Relaxed structures from a DFT study of the etch step (*O)3SiF + HF(g) + H2O(g) → (*O)2SiF2 + *OH + H2O(g) (HF breaking the Si-O back bond, with H2O as the proton's relay) on α-quartz SiO2(10-10) with 7.6 vicinal silanols per nm²

They can include metastable forms and reference structures, such as a clean host or a free molecule. Learned potentials proposed many of the starting structures, and made any amorphous part.

A slab (FH19O69Si30), relaxed in r2SCAN+rVV10 with the first 50 atoms held:
119
Lattice="11.1211 0 0 0.9374 11.7659 0 0 0 22.5" pbc="T T F"
O 2.27 1.44 6
O 9.13 3.794 6
O 4.869 6.147 6
O 11.729 8.5 6
O 7.468 10.853 6
H 9.507 0.821 6.15
H 1.326 1.627 6.058
H 5.245 3.174 6.15
H 8.186 3.98 6.058
H 0.985 5.527 6.15
H 3.925 6.333 6.058
H 7.845 7.88 6.15
H 10.785 8.686 6.058
H 3.584 10.234 6.15
H 6.524 11.04 6.058
O 10.154 1.363 6.607
O 5.893 3.716 6.607
O 1.633 6.069 6.607
O 8.493 8.422 6.607
O 4.232 10.776 6.607
Si 2.844 0.477 7.166
Si 9.704 2.83 7.166
Si 5.443 5.183 7.166
Si 1.182 7.536 7.166
Si 8.042 9.889 7.166
O 4.239 1.069 7.729
O 11.099 3.422 7.729
O 6.838 5.776 7.729
O 2.577 8.129 7.729
O 9.437 10.482 7.729
O 1.736 0.404 8.335
O 8.596 2.757 8.335
O 4.335 5.111 8.335
O 11.195 7.464 8.335
O 6.935 9.817 8.335
O 6.589 1.14 8.897
O 2.328 3.493 8.897
O 9.188 5.846 8.897
O 4.928 8.199 8.897
O 11.788 10.553 8.897
Si 5.005 1.33 9.123
Si 0.744 3.684 9.123
Si 7.604 6.037 9.123
Si 3.343 8.39 9.123
Si 10.203 10.743 9.123
Si 8.002 1.723 9.425
Si 3.741 4.076 9.425
Si 10.601 6.429 9.425
Si 6.34 8.782 9.425
Si 2.079 11.135 9.425
O 4.746 2.836 9.649
O 9.005 0.482 9.652
O 0.483 5.189 9.651
O 7.342 7.542 9.654
O 3.083 9.895 9.654
O 4.447 0.286 10.225
O 11.318 2.633 10.218
O 7.058 4.99 10.221
O 2.792 7.344 10.218
O 9.637 9.693 10.211
O 0.95 0.153 10.819
O 7.806 2.507 10.818
O 3.537 4.86 10.815
O 10.396 7.214 10.816
O 6.123 9.568 10.819
Si 0.646 1.633 11.403
Si 7.485 3.98 11.402
Si 3.198 6.327 11.399
Si 10.051 8.682 11.395
Si 5.821 11.045 11.405
O 1.989 2.201 12.099
O 8.82 4.543 12.128
O 4.527 6.881 12.143
O 11.374 9.26 12.127
O 7.166 11.61 12.103
O 10.532 1.529 12.435
O 6.234 3.871 12.413
O 1.93 6.226 12.39
O 8.795 8.557 12.399
O 4.603 10.943 12.471
O 2.617 9.332 13.318
O 9.524 11.704 13.294
O 4.318 2.29 13.373
O 11.165 4.634 13.398
O 6.89 6.973 13.383
Si 7.01 0.204 13.467
Si 2.724 2.543 13.506
Si 9.577 4.889 13.513
Si 5.303 7.215 13.516
Si 1.032 9.599 13.496
Si 4.064 9.969 13.634
Si 10.024 0.607 13.665
Si 5.761 2.96 13.668
Si 1.5 5.309 13.659
Si 8.341 7.652 13.667
O 2.569 4.121 13.826
O 6.811 1.747 13.866
O 9.39 6.448 13.876
O 5.111 8.777 13.877
O 11.984 11.147 13.889
O 2.164 1.632 14.707
O 9.007 3.944 14.717
O 4.754 6.276 14.733
O 11.627 8.633 14.705
O 7.414 11.01 14.685
O 10.064 1.46 15.03
H 1.244 1.672 14.993
H 9.661 2.351 15.021
O 5.904 3.83 15.022
H 8.073 4.011 14.971
H 5.465 4.704 15.04
O 1.65 6.19 15.007
H 3.813 6.312 14.974
H 1.216 7.067 15.017
O 8.464 8.536 15.012
H 10.702 8.695 14.988
H 8.053 9.423 15.006
F 4.042 10.783 14.981
H 6.588 11.239 15.122

A slab (FH19O69Si30), relaxed in r2SCAN+rVV10 with the first 50 atoms held:
119
Lattice="11.1211 0 0 0.9374 11.7659 0 0 0 25" pbc="T T F"
O 2.27 1.44 6
O 9.13 3.794 6
O 4.869 6.147 6
O 11.729 8.5 6
O 7.468 10.853 6
H 9.507 0.821 6.15
H 1.326 1.627 6.058
H 5.245 3.174 6.15
H 8.186 3.98 6.058
H 0.985 5.527 6.15
H 3.925 6.333 6.058
H 7.845 7.88 6.15
H 10.785 8.686 6.058
H 3.584 10.234 6.15
H 6.524 11.04 6.058
O 10.154 1.363 6.607
O 5.893 3.716 6.607
O 1.633 6.069 6.607
O 8.493 8.422 6.607
O 4.232 10.776 6.607
Si 2.844 0.477 7.166
Si 9.704 2.83 7.166
Si 5.443 5.183 7.166
Si 1.182 7.536 7.166
Si 8.042 9.889 7.166
O 4.239 1.069 7.729
O 11.099 3.422 7.729
O 6.838 5.776 7.729
O 2.577 8.129 7.729
O 9.437 10.482 7.729
O 1.736 0.404 8.335
O 8.596 2.757 8.335
O 4.335 5.111 8.335
O 11.195 7.464 8.335
O 6.935 9.817 8.335
O 6.589 1.14 8.897
O 2.328 3.493 8.897
O 9.188 5.846 8.897
O 4.928 8.199 8.897
O 11.788 10.553 8.897
Si 5.005 1.33 9.123
Si 0.744 3.684 9.123
Si 7.604 6.037 9.123
Si 3.343 8.39 9.123
Si 10.203 10.743 9.123
Si 8.002 1.723 9.425
Si 3.741 4.076 9.425
Si 10.601 6.429 9.425
Si 6.34 8.782 9.425
Si 2.079 11.135 9.425
O 4.746 2.836 9.649
O 9.005 0.482 9.652
O 0.483 5.189 9.652
O 7.342 7.542 9.655
O 3.083 9.895 9.654
O 4.446 0.285 10.225
O 11.318 2.632 10.217
O 7.057 4.989 10.22
O 2.792 7.344 10.219
O 9.638 9.693 10.211
O 0.95 0.153 10.819
O 7.806 2.507 10.818
O 3.537 4.86 10.815
O 10.396 7.214 10.816
O 6.123 9.569 10.819
Si 0.647 1.633 11.402
Si 7.486 3.981 11.402
Si 3.2 6.327 11.399
Si 10.052 8.683 11.395
Si 5.822 11.045 11.405
O 1.99 2.204 12.096
O 8.823 4.544 12.124
O 4.531 6.881 12.14
O 11.375 9.259 12.128
O 7.167 11.611 12.101
O 10.535 1.53 12.436
O 6.238 3.872 12.416
O 1.933 6.226 12.393
O 8.795 8.558 12.4
O 4.605 10.944 12.472
O 2.619 9.333 13.318
O 9.525 11.706 13.292
O 4.318 2.29 13.368
O 11.167 4.633 13.395
O 6.892 6.973 13.384
Si 7.011 0.204 13.465
Si 2.725 2.543 13.503
Si 9.58 4.889 13.509
Si 5.305 7.215 13.515
Si 1.033 9.599 13.497
Si 4.066 9.969 13.635
Si 10.025 0.607 13.665
Si 5.761 2.959 13.669
Si 1.501 5.308 13.66
Si 8.342 7.651 13.666
O 2.57 4.119 13.828
O 6.809 1.746 13.87
O 9.393 6.447 13.873
O 5.112 8.776 13.876
O 11.984 11.146 13.889
O 2.165 1.627 14.702
O 9.008 3.944 14.714
O 4.755 6.275 14.732
O 11.63 8.633 14.707
O 7.415 11.006 14.682
O 10.063 1.46 15.03
H 1.247 1.671 14.992
H 9.66 2.351 15.02
O 5.899 3.828 15.024
H 8.075 4.013 14.97
H 5.461 4.703 15.04
O 1.647 6.188 15.009
H 3.815 6.313 14.974
H 1.216 7.066 15.017
O 8.467 8.535 15.012
H 10.704 8.694 14.988
H 8.055 9.421 15.006
F 4.045 10.78 14.984
H 6.597 11.246 15.13

A slab (F2H22O70Si30), relaxed in r2SCAN+rVV10 with the first 50 atoms held:
124
Lattice="11.1211 0 0 0.9374 11.7659 0 0 0 25" pbc="T T F"
O 2.27 1.44 6
O 9.13 3.794 6
O 4.869 6.147 6
O 11.729 8.5 6
O 7.468 10.853 6
H 9.507 0.821 6.15
H 1.326 1.627 6.058
H 5.245 3.174 6.15
H 8.186 3.98 6.058
H 0.985 5.527 6.15
H 3.925 6.333 6.058
H 7.845 7.88 6.15
H 10.785 8.686 6.058
H 3.584 10.234 6.15
H 6.524 11.04 6.058
O 10.154 1.363 6.607
O 5.893 3.716 6.607
O 1.633 6.069 6.607
O 8.493 8.422 6.607
O 4.232 10.776 6.607
Si 2.844 0.477 7.166
Si 9.704 2.83 7.166
Si 5.443 5.183 7.166
Si 1.182 7.536 7.166
Si 8.042 9.889 7.166
O 4.239 1.069 7.729
O 11.099 3.422 7.729
O 6.838 5.776 7.729
O 2.577 8.129 7.729
O 9.437 10.482 7.729
O 1.736 0.404 8.335
O 8.596 2.757 8.335
O 4.335 5.111 8.335
O 11.195 7.464 8.335
O 6.935 9.817 8.335
O 6.589 1.14 8.897
O 2.328 3.493 8.897
O 9.188 5.846 8.897
O 4.928 8.199 8.897
O 11.788 10.553 8.897
Si 5.005 1.33 9.123
Si 0.744 3.684 9.123
Si 7.604 6.037 9.123
Si 3.343 8.39 9.123
Si 10.203 10.743 9.123
Si 8.002 1.723 9.425
Si 3.741 4.076 9.425
Si 10.601 6.429 9.425
Si 6.34 8.782 9.425
Si 2.079 11.135 9.425
O 9.008 0.484 9.65
O 0.485 5.19 9.65
O 4.746 2.836 9.651
O 7.34 7.541 9.653
O 3.082 9.895 9.655
O 4.438 0.281 10.217
O 11.32 2.637 10.227
O 7.073 4.99 10.231
O 2.807 7.343 10.224
O 9.616 9.687 10.191
O 0.926 0.149 10.82
O 7.812 2.507 10.82
O 3.562 4.864 10.819
O 10.392 7.215 10.813
O 6.117 9.564 10.819
Si 0.641 1.631 11.408
Si 7.565 3.995 11.399
Si 3.236 6.335 11.404
Si 10.022 8.683 11.381
Si 5.825 11.045 11.398
O 2.017 2.166 12.073
O 8.939 4.548 12.052
O 4.566 6.895 12.148
O 11.333 9.273 12.115
O 7.165 11.617 12.08
O 1.981 6.228 12.408
O 8.758 8.549 12.371
O 10.576 1.565 12.492
O 6.391 3.929 12.503
O 4.603 10.931 12.464
O 9.544 11.692 13.145
O 4.391 2.313 13.165
O 2.589 9.31 13.222
Si 7.039 0.158 13.446
Si 2.81 2.547 13.421
O 11.225 4.652 13.403
Si 9.637 4.9 13.471
O 6.891 7.014 13.452
Si 5.3 7.224 13.55
Si 1.012 9.591 13.471
Si 5.813 2.927 13.631
Si 4.018 9.949 13.593
Si 10.001 0.594 13.661
Si 1.563 5.301 13.67
Si 8.363 7.667 13.674
O 2.628 4.1 13.814
O 9.405 6.448 13.839
O 6.822 1.702 13.89
O 5.039 8.771 13.948
O 11.985 11.14 13.884
O 7.453 10.938 14.619
H 2.267 0.769 14.739
O 2.278 1.735 14.723
O 9.041 3.946 14.655
O 4.748 6.241 14.732
O 11.647 8.608 14.682
F 3.828 10.838 14.896
H 9.572 2.294 15.034
O 5.741 3.754 15.035
H 8.152 4.107 14.992
H 5.374 4.667 14.982
O 1.74 6.174 15.022
H 3.812 6.301 14.993
H 1.295 7.046 15.037
O 8.564 8.558 15.001
H 10.727 8.668 14.988
H 8.149 9.453 14.982
O 9.847 1.361 15.055
H 7.017 11.312 15.432
H 3.425 2.061 16.219
H 4.787 2.795 16.313
F 5.397 0.019 16.728
H 4.904 0.9 16.757
O 4.231 2.129 16.761

A slab (F2H22O70Si30), relaxed in r2SCAN+rVV10 with the first 50 atoms held:
124
Lattice="11.1211 0 0 0.9374 11.7659 0 0 0 25" pbc="T T F"
O 2.27 1.44 6
O 9.13 3.794 6
O 4.869 6.147 6
O 11.729 8.5 6
O 7.468 10.853 6
H 9.507 0.821 6.15
H 1.326 1.627 6.058
H 5.245 3.174 6.15
H 8.186 3.98 6.058
H 0.985 5.527 6.15
H 3.925 6.333 6.058
H 7.845 7.88 6.15
H 10.785 8.686 6.058
H 3.584 10.234 6.15
H 6.524 11.04 6.058
O 10.154 1.363 6.607
O 5.893 3.716 6.607
O 1.633 6.069 6.607
O 8.493 8.422 6.607
O 4.232 10.776 6.607
Si 2.844 0.477 7.166
Si 9.704 2.83 7.166
Si 5.443 5.183 7.166
Si 1.182 7.536 7.166
Si 8.042 9.889 7.166
O 4.239 1.069 7.729
O 11.099 3.422 7.729
O 6.838 5.776 7.729
O 2.577 8.129 7.729
O 9.437 10.482 7.729
O 1.736 0.404 8.335
O 8.596 2.757 8.335
O 4.335 5.111 8.335
O 11.195 7.464 8.335
O 6.935 9.817 8.335
O 6.589 1.14 8.897
O 2.328 3.493 8.897
O 9.188 5.846 8.897
O 4.928 8.199 8.897
O 11.788 10.553 8.897
Si 5.005 1.33 9.123
Si 0.744 3.684 9.123
Si 7.604 6.037 9.123
Si 3.343 8.39 9.123
Si 10.203 10.743 9.123
Si 8.002 1.723 9.425
Si 3.741 4.076 9.425
Si 10.601 6.429 9.425
Si 6.34 8.782 9.425
Si 2.079 11.135 9.425
O 9.006 0.483 9.652
O 4.746 2.837 9.65
O 0.483 5.188 9.653
O 7.342 7.542 9.652
O 3.082 9.895 9.654
O 4.459 0.288 10.235
O 11.302 2.63 10.205
O 7.064 4.993 10.234
O 2.797 7.34 10.213
O 9.631 9.69 10.203
O 0.94 0.151 10.818
O 7.804 2.509 10.819
O 3.542 4.86 10.818
O 10.396 7.211 10.816
O 6.127 9.569 10.818
Si 0.619 1.629 11.388
Si 7.517 3.985 11.409
Si 3.219 6.335 11.396
Si 10.049 8.682 11.388
Si 5.844 11.047 11.416
O 1.959 2.205 12.085
O 8.871 4.543 12.101
O 4.555 6.885 12.13
O 11.373 9.265 12.108
O 7.199 11.604 12.099
O 10.516 1.539 12.426
O 1.955 6.25 12.394
O 8.795 8.552 12.393
O 6.309 3.883 12.479
O 4.63 10.948 12.487
O 4.32 2.277 13.264
O 2.633 9.327 13.256
O 9.53 11.735 13.313
Si 2.741 2.561 13.445
O 11.202 4.648 13.389
O 6.899 6.977 13.391
Si 7.001 0.164 13.502
Si 9.614 4.896 13.493
Si 5.312 7.221 13.517
Si 1.054 9.597 13.465
Si 4.067 9.972 13.638
Si 10.038 0.606 13.663
Si 5.753 2.923 13.657
Si 1.533 5.325 13.654
Si 8.351 7.656 13.671
O 2.606 4.132 13.795
O 6.775 1.711 13.928
O 9.398 6.443 13.872
O 5.093 8.768 13.905
O 0.887 11.148 13.855
O 7.361 10.936 14.639
O 2.218 1.682 14.708
O 9.06 3.928 14.691
O 4.756 6.253 14.714
O 11.659 8.632 14.681
H 1.279 1.64 14.942
O 10.156 1.457 15.029
H 9.742 2.342 15.036
O 5.708 3.768 15.047
H 8.159 4.042 15.017
H 5.351 4.685 14.992
O 1.69 6.189 15.012
H 3.825 6.329 14.981
H 1.259 7.068 15.025
O 8.483 8.545 15.006
H 10.74 8.706 14.98
H 8.054 9.432 14.975
F 3.935 10.783 14.977
H 7.062 11.304 15.518
H 3.45 1.751 16.094
H 4.691 2.678 16.279
O 4.208 1.934 16.68
H 5.056 0.832 16.815
F 5.701 0.057 16.882

A slab (F2H22O70Si30), relaxed in r2SCAN+rVV10 with the first 50 atoms held:
124
Lattice="11.1211 0 0 0.9374 11.7659 0 0 0 25" pbc="T T F"
O 2.27 1.44 6
O 9.13 3.794 6
O 4.869 6.147 6
O 11.729 8.5 6
O 7.468 10.853 6
H 9.507 0.821 6.15
H 1.326 1.627 6.058
H 5.245 3.174 6.15
H 8.186 3.98 6.058
H 0.985 5.527 6.15
H 3.925 6.333 6.058
H 7.845 7.88 6.15
H 10.785 8.686 6.058
H 3.584 10.234 6.15
H 6.524 11.04 6.058
O 10.154 1.363 6.607
O 5.893 3.716 6.607
O 1.633 6.069 6.607
O 8.493 8.422 6.607
O 4.232 10.776 6.607
Si 2.844 0.477 7.166
Si 9.704 2.83 7.166
Si 5.443 5.183 7.166
Si 1.182 7.536 7.166
Si 8.042 9.889 7.166
O 4.239 1.069 7.729
O 11.099 3.422 7.729
O 6.838 5.776 7.729
O 2.577 8.129 7.729
O 9.437 10.482 7.729
O 1.736 0.404 8.335
O 8.596 2.757 8.335
O 4.335 5.111 8.335
O 11.195 7.464 8.335
O 6.935 9.817 8.335
O 6.589 1.14 8.897
O 2.328 3.493 8.897
O 9.188 5.846 8.897
O 4.928 8.199 8.897
O 11.788 10.553 8.897
Si 5.005 1.33 9.123
Si 0.744 3.684 9.123
Si 7.604 6.037 9.123
Si 3.343 8.39 9.123
Si 10.203 10.743 9.123
Si 8.002 1.723 9.425
Si 3.741 4.076 9.425
Si 10.601 6.429 9.425
Si 6.34 8.782 9.425
Si 2.079 11.135 9.425
O 9.007 0.485 9.649
O 0.485 5.19 9.648
O 4.743 2.834 9.655
O 7.342 7.542 9.653
O 3.087 9.897 9.651
O 4.463 0.283 10.232
O 0.223 2.642 10.241
O 7.039 4.978 10.2
O 2.794 7.339 10.217
O 9.642 9.69 10.208
O 0.945 0.157 10.817
O 7.791 2.503 10.819
O 3.533 4.857 10.82
O 10.393 7.215 10.816
O 6.117 9.554 10.822
Si 0.675 1.635 11.417
Si 7.539 4 11.374
Si 3.233 6.339 11.4
Si 10.14 8.71 11.392
Si 5.869 11.041 11.396
O 8.914 4.564 11.997
O 11.526 9.278 11.99
O 7.25 11.562 12.045
O 2.058 2.145 12.096
O 4.579 6.888 12.1
O 10.618 1.58 12.51
O 6.376 3.94 12.492
O 2.018 6.258 12.457
O 8.982 8.65 12.51
O 4.703 10.963 12.516
O 7.004 7.005 13.05
O 9.629 11.662 13.122
O 4.425 2.308 13.207
O 11.224 4.593 13.203
O 2.72 9.301 13.178
Si 7.13 0.153 13.381
Si 2.841 2.543 13.442
Si 9.65 4.872 13.4
Si 5.454 7.207 13.413
Si 1.128 9.562 13.413
Si 5.866 2.91 13.621
Si 1.51 5.263 13.624
Si 8.399 7.634 13.628
Si 4.134 9.918 13.597
Si 10.09 0.551 13.651
O 6.904 1.695 13.811
O 2.615 4.099 13.828
O 9.418 6.399 13.845
O 0.978 11.123 13.814
O 5.173 8.731 13.896
O 9.111 3.874 14.58
O 5.101 6.187 14.638
O 11.633 8.695 14.607
O 7.476 10.995 14.605
H 2.396 0.792 14.838
O 2.341 1.754 14.775
H 0.752 7.764 14.771
H 5.613 4.667 14.931
F 3.957 10.763 14.936
H 9.65 2.234 15.012
O 5.845 3.707 15.043
H 8.266 4.07 15.001
O 1.311 6.112 14.988
O 8.157 8.363 15.034
H 7.9 9.299 14.975
O 9.899 1.294 15.061
H 4.416 6.333 15.312
H 7.482 11.416 15.469
H 1.977 5.999 15.697
H 4.555 3.297 16.242
H 3.081 2.807 16.253
F 3.317 5.7 16.601
O 3.716 3.357 16.748
H 3.44 4.663 16.69

A slab (F2H22O70Si30), relaxed in r2SCAN+rVV10 with the first 50 atoms held:
124
Lattice="11.1211 0 0 0.9374 11.7659 0 0 0 25" pbc="T T F"
O 2.27 1.44 6
O 9.13 3.794 6
O 4.869 6.147 6
O 11.729 8.5 6
O 7.468 10.853 6
H 9.507 0.821 6.15
H 1.326 1.627 6.058
H 5.245 3.174 6.15
H 8.186 3.98 6.058
H 0.985 5.527 6.15
H 3.925 6.333 6.058
H 7.845 7.88 6.15
H 10.785 8.686 6.058
H 3.584 10.234 6.15
H 6.524 11.04 6.058
O 10.154 1.363 6.607
O 5.893 3.716 6.607
O 1.633 6.069 6.607
O 8.493 8.422 6.607
O 4.232 10.776 6.607
Si 2.844 0.477 7.166
Si 9.704 2.83 7.166
Si 5.443 5.183 7.166
Si 1.182 7.536 7.166
Si 8.042 9.889 7.166
O 4.239 1.069 7.729
O 11.099 3.422 7.729
O 6.838 5.776 7.729
O 2.577 8.129 7.729
O 9.437 10.482 7.729
O 1.736 0.404 8.335
O 8.596 2.757 8.335
O 4.335 5.111 8.335
O 11.195 7.464 8.335
O 6.935 9.817 8.335
O 6.589 1.14 8.897
O 2.328 3.493 8.897
O 9.188 5.846 8.897
O 4.928 8.199 8.897
O 11.788 10.553 8.897
Si 5.005 1.33 9.123
Si 0.744 3.684 9.123
Si 7.604 6.037 9.123
Si 3.343 8.39 9.123
Si 10.203 10.743 9.123
Si 8.002 1.723 9.425
Si 3.741 4.076 9.425
Si 10.601 6.429 9.425
Si 6.34 8.782 9.425
Si 2.079 11.135 9.425
O 0.484 5.19 9.648
O 9.005 0.482 9.652
O 4.745 2.835 9.652
O 7.344 7.542 9.656
O 3.083 9.896 9.652
O 4.445 0.282 10.224
O 0.213 2.637 10.232
O 7.031 4.979 10.196
O 2.812 7.349 10.238
O 9.638 9.685 10.196
O 0.945 0.156 10.82
O 7.796 2.502 10.818
O 3.541 4.863 10.819
O 10.406 7.214 10.817
O 6.116 9.559 10.82
Si 0.679 1.641 11.416
Si 7.493 3.988 11.378
Si 3.254 6.337 11.416
Si 10.102 8.699 11.378
Si 5.828 11.039 11.397
O 8.846 4.574 12.033
O 2.053 2.18 12.08
O 4.612 6.88 12.113
O 11.452 9.278 12.053
O 7.184 11.585 12.074
O 6.292 3.897 12.444
O 8.89 8.618 12.432
O 10.612 1.57 12.503
O 2.034 6.255 12.47
O 4.624 10.932 12.48
O 9.578 11.689 13.113
O 11.202 4.593 13.19
O 4.368 2.3 13.302
O 6.971 7.038 13.286
O 2.645 9.307 13.288
Si 7.081 0.185 13.399
Si 9.633 4.878 13.407
Si 2.775 2.526 13.49
Si 5.381 7.213 13.494
Si 1.062 9.59 13.454
Si 1.493 5.265 13.63
Si 8.422 7.653 13.644
Si 4.087 9.934 13.621
Si 10.033 0.59 13.654
Si 5.81 2.938 13.658
O 6.852 1.715 13.844
O 9.456 6.43 13.816
O 2.55 4.08 13.882
O 5.131 8.76 13.92
O 12.002 11.129 13.885
O 9.082 3.929 14.617
O 11.627 8.604 14.636
O 7.49 10.986 14.626
O 2.163 1.696 14.727
O 4.844 6.226 14.657
H 2.336 0.757 14.848
H 8.174 4.05 14.933
H 10.714 8.713 14.945
F 3.961 10.808 14.944
H 9.593 2.287 15.016
O 5.889 3.782 15.034
H 5.497 4.683 14.976
O 1.342 6.076 15.026
H 1.032 7.006 14.972
O 8.53 8.494 15.022
H 8.127 9.385 14.998
O 9.82 1.34 15.052
H 7.201 11.441 15.421
H 4.673 6.57 15.573
H 2.025 5.437 16.466
H 2.869 4.266 17.037
F 4.337 6.813 17.075
O 2.578 5.163 17.233
H 3.629 6.113 17.215

A slab (FH19O69Si30), relaxed in r2SCAN+rVV10 with the first 50 atoms held:
119
Lattice="11.1211 0 0 0.9374 11.7659 0 0 0 25" pbc="T T F"
O 2.27 1.44 6
O 9.13 3.794 6
O 4.869 6.147 6
O 11.729 8.5 6
O 7.468 10.853 6
H 9.507 0.821 6.15
H 1.326 1.627 6.058
H 5.245 3.174 6.15
H 8.186 3.98 6.058
H 0.985 5.527 6.15
H 3.925 6.333 6.058
H 7.845 7.88 6.15
H 10.785 8.686 6.058
H 3.584 10.234 6.15
H 6.524 11.04 6.058
O 10.154 1.363 6.607
O 5.893 3.716 6.607
O 1.633 6.069 6.607
O 8.493 8.422 6.607
O 4.232 10.776 6.607
Si 2.844 0.477 7.166
Si 9.704 2.83 7.166
Si 5.443 5.183 7.166
Si 1.182 7.536 7.166
Si 8.042 9.889 7.166
O 4.239 1.069 7.729
O 11.099 3.422 7.729
O 6.838 5.776 7.729
O 2.577 8.129 7.729
O 9.437 10.482 7.729
O 1.736 0.404 8.335
O 8.596 2.757 8.335
O 4.335 5.111 8.335
O 11.195 7.464 8.335
O 6.935 9.817 8.335
O 6.589 1.14 8.897
O 2.328 3.493 8.897
O 9.188 5.846 8.897
O 4.928 8.199 8.897
O 11.788 10.553 8.897
Si 5.005 1.33 9.123
Si 0.744 3.684 9.123
Si 7.604 6.037 9.123
Si 3.343 8.39 9.123
Si 10.203 10.743 9.123
Si 8.002 1.723 9.425
Si 3.741 4.076 9.425
Si 10.601 6.429 9.425
Si 6.34 8.782 9.425
Si 2.079 11.135 9.425
O 4.746 2.835 9.65
O 0.484 5.19 9.649
O 9.005 0.482 9.65
O 7.341 7.542 9.655
O 3.084 9.896 9.653
O 4.446 0.284 10.226
O 0.21 2.636 10.231
O 7.067 4.988 10.221
O 2.797 7.348 10.224
O 9.622 9.689 10.198
O 0.937 0.151 10.821
O 7.808 2.505 10.82
O 3.555 4.868 10.814
O 10.388 7.214 10.814
O 6.108 9.559 10.819
Si 0.692 1.642 11.411
Si 7.52 3.988 11.399
Si 3.204 6.33 11.405
Si 10.022 8.68 11.386
Si 5.805 11.034 11.402
O 2.084 2.183 12.034
O 8.872 4.54 12.1
O 11.329 9.261 12.135
O 7.146 11.571 12.113
O 4.518 6.898 12.168
O 6.291 3.911 12.436
O 1.932 6.214 12.387
O 8.751 8.547 12.373
O 10.647 1.584 12.521
O 4.577 10.923 12.457
O 9.574 11.717 13.064
O 4.384 2.292 13.317
O 2.579 9.31 13.269
Si 7.084 0.211 13.396
O 11.182 4.648 13.423
O 6.866 7.001 13.428
Si 2.787 2.534 13.456
Si 9.594 4.891 13.506
Si 0.999 9.586 13.495
Si 10.019 0.607 13.649
Si 5.277 7.218 13.557
Si 4.015 9.95 13.606
Si 5.817 2.956 13.654
Si 1.528 5.291 13.661
Si 8.333 7.656 13.661
O 6.879 1.749 13.822
O 2.598 4.1 13.797
O 9.381 6.451 13.855
O 5.051 8.777 13.944
O 11.961 11.13 13.913
O 2.119 1.719 14.669
O 9.002 3.957 14.705
O 11.628 8.603 14.704
O 7.516 11.048 14.661
H 2.314 0.792 14.835
O 4.739 6.253 14.756
F 3.874 10.836 14.919
O 9.761 1.351 15.043
H 9.531 2.298 15.023
O 5.929 3.793 15.035
H 8.069 4.042 14.958
O 1.722 6.173 15.007
H 3.794 6.273 14.989
H 1.277 7.044 15.024
O 8.502 8.558 14.992
H 10.7 8.643 14.986
H 8.112 9.456 14.957
H 5.477 4.661 15.061
H 7.418 11.518 15.495

A slab (F2H20O69Si30), relaxed in r2SCAN+rVV10 with the first 50 atoms held:
121
Lattice="11.1211 0 0 0.9374 11.7659 0 0 0 25" pbc="T T F"
O 2.27 1.44 6
O 9.13 3.794 6
O 4.869 6.147 6
O 11.729 8.5 6
O 7.468 10.853 6
H 9.507 0.821 6.15
H 1.326 1.627 6.058
H 5.245 3.174 6.15
H 8.186 3.98 6.058
H 0.985 5.527 6.15
H 3.925 6.333 6.058
H 7.845 7.88 6.15
H 10.785 8.686 6.058
H 3.584 10.234 6.15
H 6.524 11.04 6.058
O 10.154 1.363 6.607
O 5.893 3.716 6.607
O 1.633 6.069 6.607
O 8.493 8.422 6.607
O 4.232 10.776 6.607
Si 2.844 0.477 7.166
Si 9.704 2.83 7.166
Si 5.443 5.183 7.166
Si 1.182 7.536 7.166
Si 8.042 9.889 7.166
O 4.239 1.069 7.729
O 11.099 3.422 7.729
O 6.838 5.776 7.729
O 2.577 8.129 7.729
O 9.437 10.482 7.729
O 1.736 0.404 8.335
O 8.596 2.757 8.335
O 4.335 5.111 8.335
O 11.195 7.464 8.335
O 6.935 9.817 8.335
O 6.589 1.14 8.897
O 2.328 3.493 8.897
O 9.188 5.846 8.897
O 4.928 8.199 8.897
O 11.788 10.553 8.897
Si 5.005 1.33 9.123
Si 0.744 3.684 9.123
Si 7.604 6.037 9.123
Si 3.343 8.39 9.123
Si 10.203 10.743 9.123
Si 8.002 1.723 9.425
Si 3.741 4.076 9.425
Si 10.601 6.429 9.425
Si 6.34 8.782 9.425
Si 2.079 11.135 9.425
O 9.01 0.484 9.647
O 4.743 2.835 9.652
O 0.48 5.186 9.654
O 7.346 7.544 9.652
O 3.084 9.898 9.659
O 4.473 0.273 10.213
O 0.208 2.616 10.217
O 7.052 4.985 10.209
O 2.778 7.35 10.219
O 9.658 9.696 10.221
O 0.998 0.144 10.842
O 7.795 2.503 10.819
O 3.548 4.874 10.811
O 10.391 7.213 10.814
O 6.087 9.551 10.817
Si 0.689 1.647 11.416
Si 7.497 3.987 11.391
Si 3.173 6.329 11.405
Si 10.035 8.673 11.407
Si 5.725 11.009 11.419
H 3.575 11.096 11.929
O 2.066 2.212 12.041
O 8.846 4.545 12.087
O 4.468 6.917 12.18
O 11.336 9.208 12.206
O 7.013 11.467 12.262
O 6.27 3.919 12.431
O 1.9 6.186 12.382
O 8.748 8.549 12.374
O 4.421 10.974 12.382
O 10.635 1.545 12.508
O 9.519 11.718 12.994
O 4.359 2.342 13.336
Si 7.047 0.187 13.433
O 11.128 4.643 13.411
O 6.824 7.021 13.372
Si 2.76 2.542 13.478
Si 9.544 4.89 13.505
Si 9.949 0.597 13.629
Si 5.239 7.179 13.567
Si 8.288 7.658 13.645
Si 5.811 2.96 13.654
Si 1.469 5.291 13.668
O 2.417 9.196 13.667
Si 0.831 9.537 13.661
O 6.856 1.741 13.787
O 2.525 4.094 13.853
O 9.321 6.445 13.862
O 11.852 11.111 13.97
O 4.966 8.691 14.096
O 2.107 1.659 14.65
O 8.941 3.955 14.695
O 4.743 6.129 14.718
Si 3.638 9.35 14.694
H 2.368 0.741 14.776
O 11.306 8.613 14.83
O 7.617 11.085 14.785
H 8.004 4.036 14.948
O 9.646 1.362 15
H 9.422 2.312 14.972
O 5.984 3.776 15.043
O 1.619 6.185 15.008
H 3.83 6.182 15.045
O 8.416 8.547 14.991
H 10.357 8.654 15.049
H 8.048 9.458 14.971
H 5.52 4.638 15.084
H 1.103 7.007 15.092
F 3.914 10.837 15.142
H 7.736 11.562 15.611
F 3.257 8.607 16.033
